Relaxed point defects in TaSnIr (F-43m)

Each is one defect in a periodic cell, named by the atoms that it adds and removes. Nearby atoms may have rearranged, and its site needn't be the most stable one. Unless it was free, the lattice is the bulk crystal's, which may come from another functional.

One Ta vacancy (Ir16Sn16Ta15, charge -1, atomic moments summing to 1.5 μB), relaxed in r2SCAN+rVV10:
47
Lattice="-6.1759 6.1759 -6.1759 6.1759 6.1759 -6.1759 -6.1759 -6.1759 -6.1759" pbc="T T T"
Sn -6.172 6.178 -15.478
Ir -4.619 4.627 -13.901
Sn -6.178 3.094 -12.355
Ta -6.168 6.177 -12.353
Sn -3.082 6.178 -12.352
Ta -9.267 3.08 -12.348
Ta -3.087 3.083 -12.335
Ir -4.643 1.543 -10.812
Ir 1.59 1.595 -10.759
Ir -1.542 4.632 -10.812
Ir -4.619 7.727 -10.805
Ta -9.267 0.006 -9.275
Sn -6.178 -0.001 -9.261
Ta -3.087 0.021 -9.271
Ta -6.189 3.092 -9.263
Sn -3.075 3.074 -9.281
Ta -0.012 3.086 -9.269
Ta -3.091 6.171 -9.257
Sn -0.002 6.181 -9.269
Ta 3.089 6.157 -9.26
Sn -3.086 9.261 -9.261
Ta 0.016 9.275 -9.276
Sn -6.171 6.177 -9.223
Ir -4.585 4.581 -7.773
Ir -4.619 -1.547 -7.728
Ir -7.719 1.546 -7.719
Ir -1.542 1.543 -7.723
Ir 1.532 4.635 -7.72
Ir -1.544 7.727 -7.727
Ir 4.593 7.733 -7.734
Sn -6.172 -3.127 -6.177
Ta -6.168 0 -6.178
Sn -3.082 0.002 -6.176
Sn -6.172 3.128 -6.178
Ta -3.091 3.098 -6.182
Sn -0.002 3.086 -6.173
Ta 3.089 3.095 -6.199
Sn -3.161 6.177 -6.178
Ta -0.025 6.177 -6.177
Sn 3.093 6.177 -6.178
Ir -1.542 -1.54 -4.632
Ir -4.62 1.549 -4.628
Ir -1.544 4.629 -4.629
Ir 4.597 4.624 -4.624
Sn -3.076 -3.071 -3.075
Sn -3.087 3.095 -3.095
Ta 0.014 3.079 -3.079

One Ir vacancy (Ir15Sn16Ta16, charge +3, atomic moments summing to 1.4 μB), relaxed in r2SCAN+rVV10:
47
Lattice="-6.1759 6.1759 -6.1759 6.1759 6.1759 -6.1759 -6.1759 -6.1759 -6.1759" pbc="T T T"
Ir -7.693 4.654 -16.992
Ir -7.718 1.552 -13.894
Ir -4.608 4.653 -13.927
Ta -9.234 3.08 -12.381
Sn -6.159 3.096 -12.364
Ta -3.089 3.088 -12.358
Ta -6.175 6.172 -12.357
Sn -0.007 9.241 -12.357
Sn -9.352 0.09 -12.278
Sn 0.078 3.008 -12.263
Sn -3.084 6.182 -12.337
Ir -7.726 -1.534 -10.803
Ir -4.634 1.541 -10.813
Ir -1.527 4.611 -10.809
Ir -4.629 7.716 -10.81
Ta -9.251 -0.011 -9.275
Sn -6.163 -0.007 -9.257
Ta -3.094 -0.005 -9.267
Sn 0.074 0.102 -9.342
Sn 2.983 3.01 -9.343
Ta -6.196 3.087 -9.269
Sn -3.112 3.092 -9.262
Ta -3.087 6.169 -9.254
Sn -0.001 6.198 -9.278
Ta 3.087 6.172 -9.26
Sn -3.074 9.256 -9.291
Ta 0.009 9.274 -9.274
Ta -0.054 3.128 -9.212
Ir -7.689 -4.636 -7.7
Ir -4.607 -1.573 -7.701
Ir -7.747 1.537 -7.747
Ir -1.537 1.546 -7.736
Ir -4.655 4.636 -7.717
Ir 1.518 4.617 -7.736
Ta -6.174 -0.001 -6.181
Sn -3.086 0.016 -6.169
Ta -3.09 3.105 -6.181
Sn -0.005 3.078 -6.153
Ta 3.086 3.095 -6.182
Ta -6.161 6.15 -6.206
Ta 0.002 6.173 -6.181
Sn 3.078 6.172 -6.185
Ir -1.57 -1.57 -4.642
Ir -4.629 1.546 -4.637
Sn -0.005 -0.003 -3.115
Sn -3.074 3.067 -3.096
Ta 0.009 3.084 -3.087

One interstitial Ta atom (Ir16Sn16Ta17, charge +1, atomic moments summing to 1.5 μB), relaxed in r2SCAN+rVV10:
49
Lattice="-6.1759 6.1759 -6.1759 6.1759 6.1759 -6.1759 -6.1759 -6.1759 -6.1759" pbc="T T T"
Sn -6.117 6.117 -15.382
Ir -4.638 4.636 -13.897
Ta -3.128 3.136 -12.401
Sn -3.088 6.191 -12.353
Ta -3.089 9.259 -12.356
Ta -9.248 3.078 -12.348
Sn -6.179 3.082 -12.348
Ta -0.007 6.19 -12.346
Sn 0 9.255 -12.349
Ir -10.811 1.529 -10.823
Ir -4.624 1.542 -10.808
Ta -1.537 1.544 -10.806
Ir -7.719 4.627 -10.807
Ir -1.554 4.629 -10.819
Ir -1.543 10.806 -10.809
Ta -9.248 0.003 -9.273
Sn -6.181 0.002 -9.269
Sn -9.27 3.079 -9.272
Ta -6.188 3.082 -9.269
Ta -3.079 6.19 -9.272
Sn 0.001 6.171 -9.267
Ta -0.002 9.249 -9.266
Sn -3.085 9.256 -9.265
Ta -3.129 -0.052 -9.216
Sn -3.144 3.146 -9.206
Ta 0.035 3.132 -9.221
Ir -4.637 -1.546 -7.716
Ir -7.719 1.544 -7.723
Ir -1.555 1.532 -7.723
Ir -4.623 4.628 -7.722
Ir 1.567 4.643 -7.709
Ir -1.539 7.717 -7.724
Sn -6.117 -3.029 -6.234
Sn -3.088 -0.002 -6.16
Ta -0.007 0.005 -6.162
Ta -3.08 3.079 -6.161
Sn 0 3.084 -6.181
Ta -6.13 6.125 -6.225
Sn 3.039 6.121 -6.23
Sn -3.071 6.175 -6.176
Ta 0 6.172 -6.178
Ir -4.632 1.542 -4.631
Ir 1.545 1.545 -4.633
Ir -1.539 4.626 -4.634
Ta -3.089 -0.005 -3.093
Sn 0 0.001 -3.097
Sn -3.085 3.086 -3.094
Ta -0.002 3.084 -3.104
Ir -1.542 1.542 -1.544

One interstitial Sn atom (Ir16Sn17Ta16, charge -2), loosely relaxed in r2SCAN+rVV10:
49
Lattice="-6.1759 6.1759 -6.1759 6.1759 6.1759 -6.1759 -6.1759 -6.1759 -6.1759" pbc="T T T"
Sn -6.182 6.143 -15.436
Sn -2.11 10.089 -14.421
Ir -1.559 1.561 -13.909
Ir -4.633 4.616 -13.902
Ta -9.237 3.026 -12.542
Sn -6.162 3.032 -12.372
Ta -3.099 3.069 -12.368
Ta -6.178 6.132 -12.359
Sn -3.1 6.155 -12.361
Sn 0.024 9.202 -12.324
Ta -3.125 9.2 -12.164
Ir -10.876 1.385 -10.876
Ir -7.62 4.637 -10.921
Ir -4.6 1.484 -10.829
Ir -1.594 4.579 -10.831
Ir -4.683 7.648 -10.786
Ir -1.549 10.744 -10.745
Sn -9.269 -3.049 -9.27
Ta -3.092 -0.064 -9.265
Ta -9.269 0.045 -9.271
Sn -6.181 -0.027 -9.273
Ta -6.025 3.025 -9.299
Sn -3.087 3.032 -9.27
Ta -0.151 3.028 -9.251
Ta -3.088 6.115 -9.271
Sn -0.002 6.113 -9.284
Ta 3.08 6.271 -9.262
Sn -3.096 9.161 -9.263
Ta 0.015 9.231 -9.253
Sn -6.171 6.127 -9.249
Ir -4.637 -1.599 -7.782
Ir -1.5 7.648 -7.755
Ir -7.663 1.416 -7.671
Ir -1.584 1.483 -7.707
Ir -4.58 4.574 -7.712
Ir 1.455 4.648 -7.597
Sn -6.192 -3.148 -6.2
Ta -6.167 -0.076 -6.173
Sn -3.112 -0.043 -6.189
Sn -0.02 3.034 -6.17
Ta -3.079 3.063 -6.17
Ta -6.199 6.084 -6.199
Sn -3.078 6.146 -6.183
Ta -0.002 6.133 -6.176
Sn 3.111 6.148 -6.153
Ir -4.625 1.548 -4.626
Ir -1.547 4.614 -4.633
Sn -3.99 -2.359 -4.03
Ta -0.024 3.061 -3.105

One interstitial Sn atom (Ir16Sn17Ta16, charge -1, atomic moments summing to 0.8 μB), loosely relaxed in r2SCAN+rVV10:
49
Lattice="-6.1759 6.1759 -6.1759 6.1759 6.1759 -6.1759 -6.1759 -6.1759 -6.1759" pbc="T T T"
Ir -4.7 7.583 -17.039
Sn -6.183 6.134 -15.439
Sn -2.088 10.153 -14.418
Ir -1.559 1.564 -13.909
Ir -4.637 4.618 -13.899
Ta -9.243 3.009 -12.526
Sn -6.158 3.021 -12.379
Ta -3.097 3.068 -12.369
Ta -6.179 6.122 -12.356
Sn -3.094 6.148 -12.364
Ta -0.034 12.262 -12.381
Sn 0.029 9.207 -12.322
Ta -3.121 9.176 -12.182
Ir -7.617 4.598 -10.898
Ir -4.608 1.48 -10.826
Ir -1.591 4.58 -10.827
Ir -4.667 7.653 -10.787
Ir -1.555 10.746 -10.755
Sn -9.27 -3.038 -9.272
Ta -3.093 -0.065 -9.265
Sn -6.185 -0.034 -9.269
Ta -9.271 0.056 -9.271
Ta -6.025 3.003 -9.3
Sn -3.087 3.031 -9.271
Sn -6.159 6.136 -9.255
Ta -3.086 6.113 -9.27
Sn -0.005 6.117 -9.277
Sn -3.096 9.176 -9.264
Ta 0.012 9.231 -9.257
Ta -0.152 3.007 -9.25
Ir -4.635 -1.596 -7.775
Ir -1.516 7.651 -7.755
Ir -7.671 1.442 -7.682
Ir -1.58 1.478 -7.709
Ir -4.582 4.572 -7.718
Ir 1.46 4.598 -7.62
Sn -6.195 -3.143 -6.201
Ta -6.163 -0.071 -6.169
Sn -3.098 -0.049 -6.183
Sn -0.026 3.022 -6.164
Ta -3.083 3.06 -6.17
Sn -3.087 6.142 -6.179
Ta -0.001 6.121 -6.181
Sn 3.094 6.147 -6.158
Ir -4.627 1.547 -4.629
Ir -1.543 4.618 -4.638
Sn -3.992 -2.317 -4.016
Ta -3.09 0.123 -3.091
Ta -0.022 3.064 -3.102

Ta in place of one Ir atom (Ir15Sn16Ta17, charge +2, atomic moments summing to 1.4 μB), loosely relaxed in r2SCAN+rVV10:
48
Lattice="-6.1759 6.1759 -6.1759 6.1759 6.1759 -6.1759 -6.1759 -6.1759 -6.1759" pbc="T T T"
Ta -4.665 7.684 -17.012
Ta -3.033 6.114 -15.379
Ir -4.655 4.615 -13.88
Ir -1.536 7.725 -13.877
Ta -3.133 3.103 -12.365
Sn -0.042 3.1 -12.353
Sn -3.126 6.198 -12.356
Ta -0.031 6.19 -12.361
Sn -3.11 0.02 -12.334
Sn -6.191 3.075 -12.335
Sn 0.005 9.257 -12.333
Ir -4.649 1.55 -10.803
Ir -1.591 4.665 -10.816
Ir 1.529 7.72 -10.807
Sn -6.191 0.018 -9.278
Sn -3.098 3.076 -9.277
Sn 3.07 3.079 -9.274
Ta -3.086 6.169 -9.281
Sn 0.007 6.174 -9.282
Ta 3.084 6.182 -9.253
Ta -0.028 9.253 -9.256
Sn 3.052 9.265 -9.28
Ta -3.135 -0.01 -9.248
Sn -0.047 0 -9.246
Ta -6.168 3.103 -9.249
Ta -0.093 3.171 -9.181
Ir -1.527 7.722 -7.75
Ir -4.656 -1.529 -7.738
Ir -1.593 1.54 -7.686
Ir -4.645 4.618 -7.736
Ir 1.537 4.65 -7.701
Ir 4.591 7.719 -7.75
Ta 6.076 6.094 -6.259
Ta -3.031 -3.027 -6.239
Sn -3.125 -0.005 -6.154
Ta -0.032 -0.008 -6.161
Ta -3.088 3.074 -6.184
Sn 0.007 3.072 -6.178
Ta 3.085 3.1 -6.17
Sn -3.062 6.173 -6.184
Ta 0.02 6.166 -6.189
Ir -1.535 -1.525 -4.625
Ir 1.529 1.547 -4.633
Ir -1.529 4.605 -4.632
Ir 4.591 4.604 -4.633
Sn 0.006 0.02 -3.096
Ta -0.029 3.098 -3.101
Sn 3.052 3.073 -3.087

Ta in place of one Ir atom (Ir15Sn16Ta17, charge +1, atomic moments summing to 0.7 μB), loosely relaxed in r2SCAN+rVV10:
48
Lattice="-6.1759 6.1759 -6.1759 6.1759 6.1759 -6.1759 -6.1759 -6.1759 -6.1759" pbc="T T T"
Ta -3.034 6.111 -15.376
Ir -4.656 4.606 -13.87
Ir -1.535 7.733 -13.873
Ta -3.129 3.102 -12.364
Sn -0.035 3.111 -12.37
Sn -3.122 6.197 -12.36
Ta -0.028 6.193 -12.364
Sn -9.253 0.014 -12.342
Sn -3.109 0.02 -12.333
Sn -6.198 3.071 -12.332
Sn 0.009 9.258 -12.33
Ir -4.648 1.548 -10.804
Ta 1.466 1.517 -10.836
Ir -1.591 4.664 -10.814
Ir 1.534 7.72 -10.806
Sn -6.199 0.021 -9.281
Sn -9.29 3.059 -9.29
Ta -6.172 3.102 -9.251
Sn -3.098 3.074 -9.279
Ta -3.083 6.168 -9.275
Sn 0.01 6.175 -9.283
Ta 3.087 6.177 -9.254
Ta -0.025 9.25 -9.25
Sn 3.054 9.271 -9.281
Ta -3.128 -0.01 -9.248
Sn -0.032 -0.007 -9.233
Ta -0.091 3.172 -9.176
Ir -1.529 7.714 -7.751
Ir 4.588 7.718 -7.753
Ir -4.656 -1.519 -7.748
Ir -1.593 1.541 -7.684
Ir -4.641 4.615 -7.739
Ir 1.54 4.65 -7.7
Ta 6.078 6.091 -6.268
Ta -3.033 -3.024 -6.241
Sn -3.123 -0.008 -6.155
Ta -0.029 -0.012 -6.158
Ta -3.085 3.08 -6.183
Sn 0.009 3.07 -6.175
Ta 3.09 3.1 -6.174
Ta 0.013 6.165 -6.187
Ir -1.535 -1.523 -4.62
Ir 1.536 1.547 -4.633
Ir -1.53 4.604 -4.639
Ir 4.592 4.606 -4.632
Sn 0.008 0.021 -3.098
Ta -0.026 3.102 -3.104
Sn 3.055 3.074 -3.083

Ta in place of one Sn atom (Ir16Sn15Ta17, charge -1, atomic moments summing to 1.5 μB), relaxed in r2SCAN+rVV10:
48
Lattice="-6.1759 6.1759 -6.1759 6.1759 6.1759 -6.1759 -6.1759 -6.1759 -6.1759" pbc="T T T"
Ir -7.721 4.629 -16.979
Sn -3.096 3.081 -15.431
Ta -3.096 6.181 -15.431
Ir -1.545 1.533 -13.883
Ir -4.647 4.626 -13.883
Ir -1.576 7.738 -13.913
Ta -6.172 6.178 -12.354
Sn -9.281 -0.003 -12.338
Ta -6.195 0.002 -12.334
Sn -6.184 3.089 -12.339
Ta -3.096 3.08 -12.344
Sn -0.008 3.072 -12.34
Sn -3.087 6.173 -12.347
Ta 0.004 6.157 -12.333
Sn -0.007 9.248 -12.345
Ir -4.635 1.532 -10.803
Ir 1.561 1.562 -10.773
Ir -1.557 4.628 -10.803
Ir 1.529 7.709 -10.804
Sn -3.096 -3.095 -9.255
Ta -3.096 -0.009 -9.256
Sn -0.009 -0.004 -9.263
Ta -6.19 3.079 -9.256
Sn -3.096 3.081 -9.255
Ta -0.002 3.08 -9.255
Ta 3.08 3.08 -9.255
Sn -6.183 6.166 -9.263
Ta -3.095 6.168 -9.255
Ta 3.079 6.155 -9.255
Ta -0.008 9.256 -9.255
Sn -6.184 -0.004 -9.246
Sn -0.008 6.166 -9.247
Ir -4.646 -1.547 -7.709
Ir -1.557 1.532 -7.707
Ir -4.635 4.628 -7.708
Ir 1.56 4.598 -7.738
Ir -1.545 7.708 -7.709
Ta -3.096 -3.096 -6.155
Sn -3.087 -0.012 -6.162
Ta -3.095 3.08 -6.167
Sn -0.008 3.089 -6.17
Ta 3.08 3.08 -6.18
Sn 3.071 6.164 -6.171
Ta 6.155 6.157 -6.179
Ir -1.577 -1.578 -4.597
Ir 1.529 1.531 -4.627
Ir -1.545 4.627 -4.628
Ta -0.008 3.081 -3.08

Ta in place of one Sn atom (Ir16Sn15Ta17, charge -3), relaxed in r2SCAN+rVV10:
48
Lattice="-6.1759 6.1759 -6.1759 6.1759 6.1759 -6.1759 -6.1759 -6.1759 -6.1759" pbc="T T T"
Ir -4.636 4.635 -13.897
Sn -6.171 3.092 -12.358
Ta -3.09 3.087 -12.354
Ta -6.162 6.184 -12.364
Sn -3.082 6.173 -12.352
Ta -3.089 9.261 -12.429
Ta -6.191 0.006 -12.35
Ir -4.629 1.542 -10.814
Ir 1.518 1.525 -10.831
Ir -1.55 4.632 -10.812
Sn -6.171 -0.003 -9.264
Ta -3.09 0.002 -9.269
Sn -0.006 -0.003 -9.272
Ta -9.263 0.074 -9.266
Ta -9.259 3.088 -9.267
Ta -6.237 3.086 -9.269
Sn -3.091 3.088 -9.268
Ta 0.054 3.089 -9.267
Ta -3.089 6.172 -9.267
Sn -0.007 6.18 -9.265
Ta -0.001 9.263 -9.268
Ir -4.636 -1.542 -7.722
Ir -7.692 1.517 -7.696
Ir -1.549 1.544 -7.725
Ir -4.629 4.633 -7.722
Ir 1.516 4.652 -7.705
Ir -1.541 7.717 -7.721
Sn -6.183 -3.091 -6.183
Ta -6.162 -0.008 -6.172
Sn -3.082 0.004 -6.183
Sn -6.17 3.086 -6.175
Ta -3.088 3.089 -6.184
Sn -0.006 3.091 -6.176
Sn -3.098 6.176 -6.18
Sn 3.079 6.176 -6.18
Ta 6.158 6.168 -6.189
Ta -3.088 -3.086 -6.107
Ir -1.517 -1.517 -4.662
Ir -4.636 1.541 -4.64
Ir 1.539 1.54 -4.64
Ir -1.541 4.635 -4.639
Ir 4.635 4.636 -4.64
Ta -3.09 -0.073 -3.095
Sn 0.005 0.004 -3.095
Sn -3.089 3.088 -3.092
Ta -0.001 3.088 -3.093
Sn 3.087 3.088 -3.093
Ir -1.541 1.54 -1.545

Ta in place of one Sn atom (Ir16Sn15Ta17, charge -2, atomic moments summing to 0.8 μB), relaxed in r2SCAN+rVV10:
48
Lattice="-6.1759 6.1759 -6.1759 6.1759 6.1759 -6.1759 -6.1759 -6.1759 -6.1759" pbc="T T T"
Ta -3.095 6.223 -15.432
Ir -7.727 1.533 -13.882
Ir -4.641 4.629 -13.884
Sn -3.081 6.176 -12.351
Sn -9.287 0.001 -12.335
Ta -6.201 -0.003 -12.339
Sn -6.179 3.084 -12.347
Ta -3.097 3.08 -12.346
Sn -0.014 3.077 -12.347
Ta -6.166 6.173 -12.349
Ta 0.01 6.162 -12.338
Sn -0.002 9.253 -12.337
Ir -7.726 -1.547 -10.803
Ir -4.631 1.529 -10.807
Ir 1.516 1.547 -10.789
Ir -7.707 4.613 -10.788
Ir -1.561 4.631 -10.807
Ir -4.641 7.708 -10.805
Ir 1.535 7.706 -10.803
Sn -6.178 -0.012 -9.252
Ta -3.096 -0.011 -9.255
Sn -0.014 -0.012 -9.258
Ta -6.188 3.079 -9.256
Sn -3.096 3.081 -9.255
Ta -0.004 3.081 -9.255
Ta 3.08 3.081 -9.254
Ta 3.079 6.114 -9.256
Ta -3.096 6.17 -9.256
Sn -0.014 6.174 -9.252
Ta -0.008 9.256 -9.255
Sn 3.08 9.256 -9.255
Ir -4.641 -1.549 -7.706
Ir -7.707 1.546 -7.721
Ir -1.561 1.529 -7.704
Ir -4.631 4.631 -7.704
Ir 1.514 4.615 -7.721
Ir 4.625 7.706 -7.708
Sn -3.081 -0.015 -6.159
Ta -3.095 3.08 -6.166
Sn -0.013 3.083 -6.162
Ta 3.079 3.08 -6.222
Sn 3.065 6.161 -6.175
Ta 6.149 6.162 -6.174
Ta -3.095 -3.096 -6.113
Ir 4.626 4.628 -4.629
Sn -0.002 -0.002 -3.082
Ta -0.008 3.08 -3.08
Sn 3.08 3.081 -3.08

Sn in place of one Ta atom (Ir16Sn17Ta15, charge +3, atomic moments summing to 1.5 μB), relaxed in r2SCAN+rVV10:
48
Lattice="-6.1759 6.1759 -6.1759 6.1759 6.1759 -6.1759 -6.1759 -6.1759 -6.1759" pbc="T T T"
Ir -4.632 4.61 -13.92
Ta -9.271 3.076 -12.362
Sn -6.192 3.078 -12.37
Ta -3.114 3.083 -12.353
Sn -0.027 3.123 -12.373
Ta -6.185 6.16 -12.369
Sn -3.099 6.161 -12.367
Sn -0.028 9.197 -12.363
Ir -4.654 1.532 -10.82
Ir -1.568 4.617 -10.816
Ir -4.632 7.71 -10.816
Ta -9.271 -0.01 -9.276
Sn -6.192 -0.018 -9.274
Ta -3.114 -0.001 -9.269
Ta -6.208 3.06 -9.292
Sn -3.094 3.063 -9.289
Ta -0.03 3.083 -9.269
Ta -3.093 6.155 -9.285
Sn -0.016 6.165 -9.286
Sn -3.108 9.24 -9.271
Ta -0.003 9.246 -9.276
Sn -0.027 -0.02 -9.229
Ir -4.631 4.598 -7.754
Ir -4.632 -1.567 -7.743
Ir -7.745 1.528 -7.745
Ir -1.568 1.536 -7.735
Ir 1.52 4.612 -7.74
Ir -1.557 7.712 -7.744
Ir 4.593 7.708 -7.741
Ta -6.185 -0.017 -6.192
Sn -3.099 -0.015 -6.191
Ta -3.093 3.067 -6.198
Sn -0.016 3.066 -6.187
Ta 3.06 3.061 -6.209
Sn -6.161 6.154 -6.197
Sn -3.062 6.16 -6.192
Ta -0.027 6.161 -6.191
Sn 3.007 6.16 -6.193
Ir -4.634 -4.635 -4.635
Ir -1.569 -1.569 -4.648
Ir -4.632 1.536 -4.642
Ir -1.557 4.608 -4.641
Ir 4.592 4.611 -4.644
Sn -0.028 -0.01 -3.155
Sn -3.099 -3.098 -3.098
Ta -3.115 -0.033 -3.115
Sn -3.108 3.081 -3.112
Ta -0.003 3.076 -3.106

Sn in place of one Ir atom (Ir15Sn17Ta16, charge +1, atomic moments summing to 1.5 μB), loosely relaxed in r2SCAN+rVV10:
48
Lattice="-6.1759 6.1759 -6.1759 6.1759 6.1759 -6.1759 -6.1759 -6.1759 -6.1759" pbc="T T T"
Sn -6.186 6.106 -15.418
Ta -3.048 6.104 -15.383
Ir -4.634 4.581 -13.859
Ir -1.535 7.709 -13.876
Ta -6.175 6.16 -12.353
Sn -3.096 6.167 -12.351
Sn -3.082 -0.001 -12.341
Sn -6.175 3.062 -12.333
Ta -3.107 3.075 -12.35
Ta -3.088 9.257 -12.332
Ir -4.631 1.533 -10.808
Ir -1.552 4.645 -10.8
Ir -4.635 7.702 -10.813
Ir 1.542 7.718 -10.809
Ir -1.563 10.766 -10.81
Sn -6.19 0.005 -9.277
Ta -3.09 -0.011 -9.269
Ta -6.158 3.08 -9.265
Sn -3.088 3.065 -9.277
Sn -6.168 6.175 -9.264
Ta -3.091 6.162 -9.275
Sn 0.007 6.192 -9.27
Ta 3.089 6.192 -9.261
Sn -3.103 9.241 -9.283
Ta -0.01 9.242 -9.254
Sn 3.076 9.254 -9.266
Ta -0.088 3.191 -9.172
Sn 3.167 3.168 -9.172
Ir -4.626 -1.513 -7.756
Ir -1.543 1.535 -7.716
Ir -4.633 4.593 -7.746
Ir 1.53 4.655 -7.692
Ir -1.543 7.703 -7.731
Sn -6.259 -3.005 -6.278
Ta -2.955 -2.931 -6.321
Ta -6.18 0.017 -6.182
Sn -3.094 0.029 -6.173
Sn -6.17 3.077 -6.171
Ta -3.083 3.063 -6.184
Sn 0.009 3.067 -6.168
Ta -6.235 6.097 -6.235
Sn -3.051 6.094 -6.218
Ta 0.007 6.166 -6.172
Sn -4.587 -4.499 -4.69
Ir -1.531 -1.521 -4.635
Ir -1.534 4.595 -4.632
Ta -0.005 3.085 -3.115
Ir -1.56 1.534 -1.564

One interstitial Ta atom (Ir36Sn36Ta37, charge +5), relaxed in r2SCAN+rVV10:
109
Lattice="0 -6.1759 12.3518 12.3518 0 6.1759 -6.1759 12.3518 0" pbc="T T T"
Sn -3.087 6.176 0.023
Ir 1.538 1.553 1.546
Ir -1.532 4.635 1.545
Sn -0.001 0.002 3.069
Ta 3.097 0.007 3.083
Sn 6.173 -0.002 3.088
Ta 0.003 3.084 3.062
Sn 3.094 3.088 3.08
Ta -3.083 6.183 3.091
Sn -0.009 6.186 3.097
Ta 3.086 6.177 3.087
Sn -3.082 9.259 3.101
Ta -0.001 9.267 3.098
Ir 1.551 -1.546 4.629
Ir 4.634 1.555 4.633
Ir 1.569 4.658 4.61
Ir -1.54 7.723 4.649
Ir 4.633 7.725 4.626
Ir 1.542 10.81 4.63
Ir -1.542 1.548 4.677
Ta 0.074 -0.068 6.107
Sn 0.076 3.171 6.1
Sn 3.114 0.006 6.175
Ta 6.188 -0.001 6.171
Sn 9.268 -0.001 6.159
Ta 3.118 3.084 6.179
Sn 6.188 3.08 6.178
Ta 9.274 3.078 6.175
Sn -3.088 6.194 6.184
Ta 0.001 6.206 6.185
Sn 3.095 6.184 6.181
Ta 6.173 6.179 6.181
Ta -3.076 9.264 6.186
Sn 0.002 9.279 6.181
Ta 3.086 9.266 6.172
Sn 6.167 9.26 6.181
Ta 6.173 12.351 6.174
Ir 4.633 -1.53 7.725
Ta -1.543 1.539 7.718
Ir 1.502 1.544 7.719
Ir 7.738 1.543 7.718
Ir -1.543 4.59 7.726
Ir 4.636 4.624 7.712
Ir -4.633 7.72 7.732
Ir 1.54 7.721 7.716
Ir 7.726 7.728 7.722
Ir 4.627 10.815 7.721
Ta 9.273 0.001 9.232
Sn 9.271 3.089 9.245
Ta -0.004 -3.119 9.259
Sn 3.094 -3.082 9.258
Ta 6.177 -3.086 9.262
Sn 0.077 -0.077 9.343
Ta 3.117 0.003 9.259
Sn 6.186 0.009 9.255
Sn 3.108 3.085 9.264
Ta 6.18 3.082 9.255
Sn -3.169 3.166 9.341
Ta 0.067 3.155 9.333
Ta -3.084 6.201 9.266
Sn -0.004 6.199 9.263
Ta 3.093 6.179 9.259
Sn 6.171 6.18 9.257
Sn 3.093 9.257 9.254
Ta 6.173 9.258 9.26
Ir 1.565 -1.564 10.829
Ir 7.699 -1.569 10.784
Ir -1.547 1.544 10.765
Ir 4.633 1.533 10.807
Ir 1.548 4.637 10.814
Ir 7.714 4.639 10.802
Ir -4.656 4.656 10.832
Ir -1.552 7.721 10.803
Ir 4.629 7.717 10.812
Sn -0.007 -3.095 12.345
Sn 9.189 -0.082 12.273
Ta 9.196 3.156 12.286
Ta 3.089 -3.089 12.353
Sn 6.167 -3.095 12.353
Ta 9.265 -3.125 12.352
Ta -0.004 0.002 12.38
Sn 3.08 0.006 12.357
Ta 6.15 -0.001 12.356
Ta -3.085 3.085 12.381
Sn -0.009 3.087 12.374
Ta 3.086 3.079 12.361
Sn 6.155 3.082 12.35
Sn -3.087 6.184 12.359
Ta -0.009 6.179 12.359
Sn 3.09 6.167 12.358
Ta 6.168 6.173 12.356
Sn 6.175 9.243 12.353
Ir 7.718 -4.634 13.889
Ir 4.635 -1.536 13.886
Ir 10.81 -1.501 13.895
Ir 1.532 1.54 13.894
Ir 7.764 1.544 13.894
Ir -1.556 4.63 13.898
Ir 4.629 4.618 13.898
Ta 6.172 -3.096 15.432
Sn 9.264 -3.11 15.431
Sn 6.155 -0.001 15.438
Sn 3.071 3.083 15.44
Ta 6.144 3.079 15.438
Ta 3.082 6.166 15.439
Sn 6.165 6.166 15.431
Ta 9.195 -0.069 15.509
Ir 10.813 -4.629 16.971
Ir 7.718 -1.548 16.987
